Relaxed crystal structures

Ag6AlF12 (R-3), relaxed in r2SCAN:
{"group": "R-3", "cell": {"a": 9.646, "c": 9.807}, "sites": [["Ag", "18f", 0.0482, 0.2599, 0.6595], ["Al", "3a", 0, 0, 0], ["F", "18f", 0.0329, 0.2222, 0.3948], ["F", "18f", 0.0679, 0.1792, 0.8971]]}

Ag6MnF12 (R-3), relaxed in r2SCAN:
{"group": "R-3", "cell": {"a": 10.014, "c": 9.538}, "sites": [["Ag", "18f", 0.0438, 0.2476, 0.6529], ["Mn", "3a", 0, 0, 0], ["F", "18f", 0.0225, 0.2345, 0.4], ["F", "18f", 0.0558, 0.1702, 0.892]]}

Ag6NiF12 (R-3), relaxed in r2SCAN:
{"group": "R-3", "cell": {"a": 10.08, "c": 9.116}, "sites": [["Ag", "18f", 0.0532, 0.2533, 0.6576], ["Ni", "3a", 0, 0, 0], ["F", "18f", 0.0477, 0.1776, 0.8832], ["F", "18f", 0.0218, 0.24, 0.4099]]}

Ag6MgF12 (R-3), relaxed in r2SCAN:
{"group": "R-3", "cell": {"a": 10.101, "c": 9.08}, "sites": [["Ag", "18f", 0.0548, 0.2565, 0.6574], ["Mg", "3a", 0, 0, 0], ["F", "18f", 0.0427, 0.1833, 0.8831], ["F", "18f", 0.02, 0.239, 0.4096]]}

Ag6CrF12 (R-3), relaxed in r2SCAN:
{"group": "R-3", "cell": {"a": 9.936, "c": 9.557}, "sites": [["Ag", "18f", 0.0442, 0.253, 0.6556], ["Cr", "3a", 0, 0, 0], ["F", "18f", 0.0201, 0.2289, 0.3978], ["F", "18f", 0.0467, 0.1765, 0.8919]]}

Ag6SbF12 (R-3), relaxed in r2SCAN:
{"group": "R-3", "cell": {"a": 10.213, "c": 9.987}, "sites": [["Ag", "18f", 0.031, 0.2403, 0.6384], ["Sb", "3a", 0, 0, 0], ["F", "18f", 0.0156, 0.2313, 0.3945], ["F", "18f", 0.0618, 0.1739, 0.8904]]}

Ag6VF12 (P-1), relaxed in r2SCANh:
{"group": "P-1", "cell": {"a": 6.605, "b": 6.619, "c": 6.708, "alpha": 98.47, "beta": 100.26, "gamma": 99.1}, "sites": [["Ag", "2i", 0.1529, 0.609, 0.326], ["Ag", "2i", 0.2972, 0.14, 0.6085], ["Ag", "2i", 0.427, 0.7041, 0.8565], ["V", "1a", 0, 0, 0], ["F", "2i", 0.0078, 0.2718, 0.0679], ["F", "2i", 0.0573, 0.9761, 0.2775], ["F", "2i", 0.1909, 0.4664, 0.6602], ["F", "2i", 0.289, 0.0504, 0.9897], ["F", "2i", 0.4097, 0.62, 0.1388], ["F", "2i", 0.434, 0.8206, 0.5902]]}
